Relaxed structures: F-43m GaP(110) on C2/m AlNbO4(20-1)

4 cells of GaP(110) on 3 of AlNbO4(20-1), with [1-11] along [132]; the film is strained by +3.6% and −3.9% in the plane and −0.6% along its normal. The learned potential PET-MAD placed the film on the substrate, for up to three pairs of terminations. DFT then relaxed up to 6 Å on each side of the interface, with the rest of the substrate held and the rest of the film rigid, and the same atoms of each slab alone.

The strained slab of F-43m GaP(110) alone (40 Ga and 40 P atoms), relaxed in r2SCAN+rVV10:
80
Lattice="5.6323 7.3836 0 -5.6323 7.3836 0 0 0 30.72" pbc="T T F"
P -2.65 5.107 6.576
P 2.982 5.108 6.576
P -2.65 8.799 6.575
P 2.982 8.799 6.576
Ga -1.46 3.261 7.197
Ga -1.46 6.954 7.196
Ga 4.172 6.954 7.197
Ga -1.46 10.646 7.196
Ga -3.887 5.112 8.604
Ga 1.745 5.112 8.603
Ga -3.887 8.803 8.603
Ga 1.745 8.804 8.603
P 0.313 3.266 8.691
P 0.314 6.958 8.69
P 0.313 10.65 8.692
P 0.313 14.342 8.692
Ga -1.087 3.27 10.609
P -2.529 5.116 10.573
P 3.103 5.116 10.572
Ga -1.087 6.961 10.61
Ga 4.544 6.962 10.61
P -2.529 8.806 10.572
P 3.103 8.808 10.573
Ga -1.088 10.653 10.61
P 0.31 3.271 12.495
Ga -3.891 5.116 12.495
Ga 1.742 5.116 12.495
P 0.31 6.963 12.495
Ga -3.891 8.808 12.495
Ga 1.742 8.808 12.495
P 0.31 10.654 12.495
P 0.31 14.346 12.495
Ga -1.075 3.27 14.406
P -2.506 5.117 14.406
P 3.127 5.117 14.406
Ga -1.075 6.962 14.406
Ga 4.558 6.962 14.406
P -2.506 8.809 14.406
P 3.127 8.809 14.406
Ga -1.074 10.654 14.406
P 0.31 3.271 16.316
Ga -3.891 5.116 16.316
Ga 1.742 5.116 16.316
P 0.31 6.963 16.316
Ga -3.891 8.808 16.316
Ga 1.742 8.808 16.316
P 0.31 10.654 16.316
P 0.31 14.346 16.316
Ga -1.075 3.27 18.227
P -2.506 5.117 18.227
P 3.127 5.117 18.227
Ga -1.075 6.962 18.227
Ga 4.558 6.962 18.227
P -2.506 8.809 18.227
P 3.127 8.809 18.227
Ga -1.074 10.654 18.227
Ga -3.902 5.115 20.113
Ga 1.73 5.115 20.113
Ga -3.902 8.807 20.113
Ga 1.73 8.807 20.113
P 0.287 3.27 20.15
P 0.287 6.962 20.15
P 0.287 10.653 20.15
P 0.287 14.345 20.15
P -2.502 5.112 22.032
P 3.13 5.112 22.032
P -2.502 8.804 22.032
P 3.13 8.804 22.032
Ga -1.071 3.266 22.119
Ga -1.071 6.958 22.119
Ga 4.561 6.958 22.119
Ga -1.071 10.65 22.119
Ga 1.356 5.108 23.525
Ga -4.276 8.8 23.525
Ga 1.356 8.8 23.525
Ga 1.356 12.492 23.525
P 0.166 3.262 24.145
P 0.166 6.954 24.145
P 0.166 10.646 24.145
P 0.166 14.338 24.145
